Relaxed structures: Fd-3m Si(100) on P42/mmc PtS(110)

8 cells of Si(100) on 4 of PtS(110), with [01-1] along [1-1-1]; the film is strained by +3.2% and −1.1% in the plane and −0.8% along its normal. The learned potential PET-MAD placed the film on the substrate, for up to three pairs of terminations. DFT then relaxed up to 6 Å on each side of the interface, with the rest of the substrate held and the rest of the film rigid, and the same atoms of each slab alone.

The interface (H16Pt72S72Si136), relaxed in r2SCAN+rVV10:
296
Lattice="4.9164 6.1213 0 -9.8329 12.2425 0 0 0 57.6" pbc="T T F"
Pt -1.615 5.683 6.604
Pt 3.301 5.683 6.604
Pt -6.532 11.804 6.604
Pt -1.615 11.804 6.604
S -0.203 1.291 6.671
S 0.184 4.382 6.68
S -5.119 7.413 6.671
S -0.203 7.413 6.671
S -4.732 10.504 6.68
S 0.184 10.504 6.68
S -5.12 13.534 6.671
S -4.732 16.625 6.68
Pt -1.168 2.947 7.933
Pt -6.084 9.069 7.933
Pt -1.168 9.069 7.933
Pt -6.084 15.19 7.933
Pt -3.781 6.05 8.039
Pt 1.136 6.05 8.039
Pt -8.697 12.171 8.039
Pt -3.781 12.172 8.039
S -2.407 4.539 9.228
S 2.509 4.539 9.228
S -2.499 7.635 9.211
S 2.417 7.635 9.211
S -7.323 10.661 9.228
S -2.407 10.661 9.228
S -7.415 13.756 9.211
S -2.499 13.756 9.211
Pt -1.21 6.115 10.415
Pt 3.706 6.115 10.415
Pt -6.127 12.236 10.415
Pt -1.21 12.236 10.415
Pt 1.247 3.052 10.457
Pt -3.669 9.173 10.457
Pt 1.247 9.173 10.457
Pt -3.669 15.294 10.457
S 0 1.53 11.66
S 0 4.591 11.66
S -4.916 7.652 11.66
S 0 7.652 11.66
S -4.916 10.712 11.66
S 0 10.712 11.66
S -4.916 13.773 11.66
S -4.916 16.834 11.66
Pt -1.229 3.061 12.889
Pt -3.687 6.121 12.889
Pt 1.229 6.121 12.889
Pt -6.145 9.182 12.889
Pt -1.229 9.182 12.889
Pt -8.604 12.242 12.889
Pt -3.687 12.242 12.889
Pt -6.145 15.303 12.889
S -2.458 4.591 14.118
S 2.458 4.591 14.118
S -2.458 7.652 14.118
S 2.458 7.652 14.118
S -7.375 10.712 14.118
S -2.458 10.712 14.118
S -7.375 13.773 14.118
S -2.458 13.773 14.118
Pt 1.229 3.061 15.347
Pt -1.229 6.121 15.347
Pt 3.687 6.121 15.347
Pt -3.687 9.182 15.347
Pt 1.229 9.182 15.347
Pt -6.145 12.242 15.347
Pt -1.229 12.242 15.347
Pt -3.687 15.303 15.347
S 0 1.53 16.576
S 0 4.591 16.576
S -4.916 7.652 16.576
S 0 7.652 16.576
S -4.916 10.712 16.576
S 0 10.712 16.576
S -4.916 13.773 16.576
S -4.916 16.834 16.576
Pt -1.229 3.061 17.806
Pt -3.687 6.121 17.806
Pt 1.229 6.121 17.806
Pt -6.145 9.182 17.806
Pt -1.229 9.182 17.806
Pt -8.604 12.242 17.806
Pt -3.687 12.242 17.806
Pt -6.145 15.303 17.806
S -2.458 4.591 19.035
S 2.458 4.591 19.035
S -2.458 7.652 19.035
S 2.458 7.652 19.035
S -7.375 10.712 19.035
S -2.458 10.712 19.035
S -7.375 13.773 19.035
S -2.458 13.773 19.035
Pt 1.229 3.061 20.264
Pt -1.229 6.121 20.264
Pt 3.687 6.121 20.264
Pt -3.687 9.182 20.264
Pt 1.229 9.182 20.264
Pt -6.145 12.242 20.264
Pt -1.229 12.242 20.264
Pt -3.687 15.303 20.264
S 0 1.53 21.493
S 0 4.591 21.493
S -4.916 7.652 21.493
S 0 7.652 21.493
S -4.916 10.712 21.493
S 0 10.712 21.493
S -4.916 13.773 21.493
S -4.916 16.834 21.493
Pt -3.66 12.257 22.637
Pt -1.184 3.043 22.73
Pt -3.669 6.129 22.691
Pt 1.258 6.093 22.726
Pt -6.16 9.212 22.726
Pt -1.207 9.179 22.695
Pt -8.61 12.251 22.777
Pt -6.188 15.281 22.777
S -2.414 10.758 23.824
S -2.428 4.608 23.894
S -2.464 7.672 23.905
S -2.506 13.808 23.877
S 2.373 4.527 24.026
S 2.531 7.57 23.964
S -7.382 10.725 24.02
S -7.406 13.776 24.079
Pt -1.124 12.284 24.941
Pt 1.197 9.178 24.993
Pt -3.745 9.31 25.008
Pt 3.787 6.014 25.241
Pt -3.741 15.258 25.212
Pt 1.007 2.993 25.319
Pt -1.328 6.141 25.27
Pt -6.071 12.243 25.291
S -5.05 7.804 26.117
S 0.117 10.834 26.13
S 0.076 7.637 26.299
S -0.499 4.382 26.492
S -4.824 10.766 26.476
S -4.71 13.636 26.514
S -4.725 16.784 26.528
S 0.017 1.321 26.58
Pt -1.766 9.632 27.01
Pt 2.935 4.024 27.386
Pt -2.682 3.76 27.668
Si -3.516 8.145 27.706
Si 3.305 7.827 28.129
Pt -5.805 9.101 28.074
Si -2.943 11.342 28.085
Si 0.144 8.922 28.172
Si -6.013 14.318 28.204
Si 0.874 4.225 28.291
Si -7.857 10.436 28.297
Si -2.34 6.285 28.393
Si 2.345 5.831 29.282
Si -1.723 13.316 29.292
Si -7.104 12.484 29.355
Si -4.236 10.082 29.614
Si -4.58 15.517 29.641
Si -0.236 2.707 29.703
Si -0.961 7.649 29.744
Si -3.357 4.789 29.763
Si -0.226 12.062 30.759
Si -6.11 16.827 30.837
Si 0.775 6.707 30.928
Si -2.569 8.962 30.919
Si -5.642 11.378 30.924
Si -8.526 13.65 30.876
Si -3.111 14.288 30.952
Si -1.796 3.732 31.106
Si -3.794 7.409 32.211
Si -6.81 9.774 32.245
Si -1.319 10.529 32.221
Si -7.34 15.234 32.206
Si -4.893 18.279 32.245
Si -0.547 5.277 32.316
Si 1.85 8.288 32.307
Si -4.36 12.824 32.288
Si 0.901 4.064 33.624
Si -2.172 6.36 33.624
Si 3.359 7.125 33.624
Si -5.245 8.655 33.624
Si 0.286 9.42 33.624
Si -8.317 10.951 33.624
Si -2.786 11.716 33.624
Si -5.859 14.011 33.624
Si -0.329 2.535 34.954
Si -3.402 4.83 34.954
Si 2.129 5.595 34.954
Si -0.944 7.891 34.954
Si -4.016 10.186 34.954
Si -7.089 12.482 34.954
Si -1.558 13.247 34.954
Si -4.631 15.542 34.954
Si -1.864 3.682 36.318
Si 0.594 6.742 36.318
Si -2.479 9.038 36.318
Si -5.552 11.333 36.318
Si -0.021 12.098 36.318
Si -8.625 13.629 36.318
Si -3.094 14.394 36.318
Si -6.166 16.689 36.318
Si -0.636 5.213 37.648
Si -3.709 7.508 37.648
Si 1.822 8.273 37.648
Si -6.782 9.804 37.648
Si -1.251 10.569 37.648
Si -4.324 12.864 37.648
Si -7.396 15.16 37.648
Si -4.938 18.22 37.648
Si 0.901 4.064 39.012
Si -2.172 6.36 39.012
Si 3.359 7.125 39.012
Si -5.245 8.655 39.012
Si 0.286 9.42 39.012
Si -8.317 10.951 39.012
Si -2.786 11.716 39.012
Si -5.859 14.011 39.012
Si -0.329 2.535 40.342
Si -3.402 4.83 40.342
Si 2.129 5.595 40.342
Si -0.944 7.891 40.342
Si -4.016 10.186 40.342
Si -7.089 12.482 40.342
Si -1.558 13.247 40.342
Si -4.631 15.542 40.342
Si -1.864 3.682 41.706
Si 0.594 6.742 41.706
Si -2.479 9.038 41.706
Si -5.552 11.333 41.706
Si -0.021 12.098 41.706
Si -8.625 13.629 41.706
Si -3.094 14.394 41.706
Si -6.166 16.689 41.706
Si -0.636 5.213 43.036
Si -3.709 7.508 43.036
Si 1.822 8.273 43.036
Si -6.782 9.804 43.036
Si -1.251 10.569 43.036
Si -4.324 12.864 43.036
Si -7.396 15.16 43.036
Si -4.938 18.22 43.036
Si 0.901 4.064 44.399
Si -2.172 6.36 44.399
Si 3.359 7.125 44.399
Si -5.245 8.655 44.399
Si 0.286 9.42 44.399
Si -8.317 10.951 44.399
Si -2.786 11.716 44.399
Si -5.859 14.011 44.399
Si -0.328 2.534 45.725
Si -3.401 4.83 45.725
Si 2.13 5.595 45.725
Si -0.943 7.891 45.725
Si -4.016 10.186 45.725
Si -7.088 12.481 45.725
Si -1.557 13.247 45.725
Si -4.63 15.542 45.725
Si -1.877 3.664 47.088
Si 0.581 6.725 47.088
Si -2.492 9.02 47.088
Si -5.564 11.316 47.088
Si -0.033 12.081 47.088
Si -8.637 13.611 47.088
Si -3.106 14.376 47.088
Si -6.179 16.672 47.088
Si -0.655 5.198 48.415
Si -3.728 7.494 48.415
Si 1.803 8.259 48.415
Si -6.801 9.789 48.415
Si -1.27 10.554 48.415
Si -4.343 12.85 48.415
Si -7.415 15.145 48.415
Si -4.957 18.206 48.415
Si 1.066 4.298 49.715
Si -2.007 6.594 49.715
Si 3.524 7.359 49.715
Si -5.08 8.889 49.715
Si 0.452 9.655 49.715
Si -8.152 11.185 49.715
Si -2.621 11.95 49.715
Si -5.694 14.245 49.715
H -0.539 2.415 50.003
H -3.612 4.71 50.003
H 1.919 5.475 50.003
H -1.154 7.771 50.003
H -4.227 10.066 50.003
H -7.299 12.362 50.003
H -1.768 13.127 50.003
H -4.841 15.422 50.003
H 0.709 3.774 51.057
H -2.364 6.069 51.057
H 3.167 6.834 51.057
H -5.436 8.364 51.057
H 0.095 9.13 51.057
H -8.509 10.66 51.057
H -2.978 11.425 51.057
H -6.051 13.721 51.057

The strained slab of Fd-3m Si(100) alone (H16Si136), relaxed in r2SCAN+rVV10:
152
Lattice="4.9164 6.1213 0 -9.8329 12.2425 0 0 0 35.84" pbc="T T F"
Si -1.68 5.953 6.203
Si 2.819 7.472 6.218
Si -7.833 10.551 6.197
Si -3.334 12.07 6.226
Si 0.113 4.613 6.885
Si 1.027 8.815 6.892
Si -6.041 9.209 6.888
Si -5.127 13.411 6.888
Si -0.501 2.473 7.632
Si -3.275 4.837 7.639
Si 2.086 5.683 7.609
Si -0.948 7.738 7.613
Si -4.066 10.274 7.616
Si -7.1 12.331 7.609
Si -1.728 13.188 7.641
Si -4.503 15.552 7.633
Si -2.504 9.009 8.905
Si -0.045 12.069 8.91
Si -8.659 13.59 8.907
Si -6.182 16.671 8.906
Si 0.571 6.713 9.137
Si -5.582 11.309 9.137
Si -1.889 3.651 9.153
Si -3.12 14.369 9.153
Si -3.738 7.483 10.307
Si -1.269 10.534 10.307
Si -7.42 15.13 10.293
Si -4.962 18.191 10.319
Si -0.669 5.192 10.446
Si 1.807 8.235 10.446
Si -6.814 9.784 10.447
Si -4.339 12.827 10.444
Si 0.877 4.035 11.749
Si -2.196 6.331 11.749
Si 3.335 7.096 11.749
Si -5.269 8.626 11.749
Si 0.262 9.391 11.749
Si -8.342 10.922 11.749
Si -2.811 11.687 11.749
Si -5.883 13.982 11.749
Si -0.353 2.506 13.079
Si -3.426 4.801 13.079
Si 2.105 5.566 13.079
Si -0.968 7.862 13.079
Si -4.041 10.157 13.079
Si -7.113 12.453 13.079
Si -1.582 13.218 13.079
Si -4.655 15.513 13.079
Si -1.889 3.653 14.443
Si 0.569 6.713 14.443
Si -2.503 9.009 14.443
Si -5.576 11.304 14.443
Si -0.045 12.069 14.443
Si -8.649 13.6 14.443
Si -3.118 14.365 14.443
Si -6.191 16.66 14.443
Si -0.661 5.184 15.773
Si -3.733 7.479 15.773
Si 1.798 8.244 15.773
Si -6.806 9.775 15.773
Si -1.275 10.54 15.773
Si -4.348 12.835 15.773
Si -7.421 15.131 15.773
Si -4.963 18.191 15.773
Si 0.877 4.035 17.136
Si -2.196 6.331 17.136
Si 3.335 7.096 17.136
Si -5.269 8.626 17.136
Si 0.262 9.391 17.136
Si -8.342 10.922 17.136
Si -2.811 11.687 17.136
Si -5.883 13.982 17.136
Si -0.353 2.506 18.467
Si -3.426 4.801 18.467
Si 2.105 5.566 18.467
Si -0.968 7.862 18.467
Si -4.041 10.157 18.467
Si -7.113 12.453 18.467
Si -1.582 13.218 18.467
Si -4.655 15.513 18.467
Si -1.889 3.653 19.83
Si 0.569 6.713 19.83
Si -2.503 9.009 19.83
Si -5.576 11.304 19.83
Si -0.045 12.069 19.83
Si -8.649 13.6 19.83
Si -3.118 14.365 19.83
Si -6.191 16.66 19.83
Si -0.661 5.184 21.16
Si -3.733 7.479 21.16
Si 1.798 8.244 21.16
Si -6.806 9.775 21.16
Si -1.275 10.54 21.16
Si -4.348 12.835 21.16
Si -7.421 15.131 21.16
Si -4.963 18.191 21.16
Si 0.877 4.035 22.524
Si -2.196 6.331 22.524
Si 3.335 7.096 22.524
Si -5.269 8.626 22.524
Si 0.262 9.391 22.524
Si -8.342 10.922 22.524
Si -2.811 11.687 22.524
Si -5.883 13.982 22.524
Si -0.353 2.505 23.85
Si -3.425 4.801 23.85
Si 2.106 5.566 23.85
Si -0.967 7.862 23.85
Si -4.04 10.157 23.85
Si -7.113 12.452 23.85
Si -1.582 13.218 23.85
Si -4.655 15.513 23.85
Si -1.901 3.635 25.212
Si 0.557 6.696 25.212
Si -2.516 8.991 25.212
Si -5.589 11.287 25.212
Si -0.058 12.052 25.212
Si -8.662 13.582 25.212
Si -3.13 14.347 25.212
Si -6.203 16.643 25.212
Si -0.68 5.169 26.54
Si -3.752 7.465 26.54
Si 1.779 8.23 26.54
Si -6.825 9.76 26.54
Si -1.294 10.525 26.54
Si -4.367 12.821 26.54
Si -7.44 15.116 26.54
Si -4.981 18.177 26.54
Si 1.042 4.269 27.84
Si -2.031 6.565 27.84
Si 3.5 7.33 27.84
Si -5.104 8.86 27.84
Si 0.427 9.626 27.84
Si -8.177 11.156 27.84
Si -2.646 11.921 27.84
Si -5.718 14.216 27.84
H -0.564 2.386 28.128
H -3.636 4.681 28.128
H 1.895 5.446 28.128
H -1.178 7.742 28.128
H -4.251 10.037 28.128
H -7.324 12.333 28.128
H -1.793 13.098 28.128
H -4.865 15.394 28.128
H 0.685 3.745 29.182
H -2.388 6.04 29.182
H 3.143 6.805 29.182
H -5.461 8.335 29.182
H 0.07 9.101 29.182
H -8.534 10.631 29.182
H -3.003 11.396 29.182
H -6.075 13.692 29.182
